Relaxed structures: BiClTe on SnSe2

In the stack, the two sheets are strained by up to about 3% to share a cell.

The stack (Bi7Cl7Se18Sn9Te7), relaxed in r2SCAN+rVV10:
48
Lattice="11.3491 0 0 -5.6745 9.8286 0 0 0 24.1421" pbc="T T F"
Se 0.006 2.183 6.989
Se 3.782 2.182 6.984
Se 7.571 2.185 6.982
Se -1.891 5.459 6.99
Se 1.89 5.464 6.991
Se 5.671 5.465 6.985
Se -3.785 8.733 6.988
Se -0.002 8.732 6.987
Se 3.784 8.739 6.988
Sn 0.001 -0.001 8.581
Sn 7.568 -0.001 8.573
Sn -1.89 3.276 8.578
Sn 1.891 3.276 8.579
Sn 5.674 3.277 8.566
Sn -3.784 6.554 8.578
Sn 0 6.552 8.584
Sn 3.783 6.554 8.58
Sn -1.893 9.827 8.575
Se 1.898 1.081 10.178
Se 5.687 1.091 10.155
Se 9.461 1.106 10.175
Se -0.003 4.369 10.182
Se 3.775 4.354 10.168
Se 7.55 4.377 10.165
Se -1.888 7.643 10.181
Se 1.898 7.648 10.18
Se 5.668 7.644 10.182
Te 5.165 1.106 13.786
Te 1.117 2.515 13.764
Te 8.427 3.909 13.776
Te 4.369 5.327 13.772
Te 0.307 6.72 13.761
Te -3.743 8.129 13.762
Te 3.551 9.521 13.766
Bi 0.31 0.169 15.515
Bi 7.609 1.572 15.524
Bi 3.548 2.98 15.524
Bi -0.499 4.384 15.522
Bi 6.795 5.789 15.52
Bi 2.741 7.191 15.52
Bi -1.311 8.591 15.521
Cl 2.739 0.639 17.121
Cl 10.036 2.04 17.121
Cl 5.987 3.447 17.118
Cl 1.933 4.849 17.126
Cl -2.124 6.258 17.123
Cl 5.175 7.656 17.12
Cl 1.121 9.062 17.123
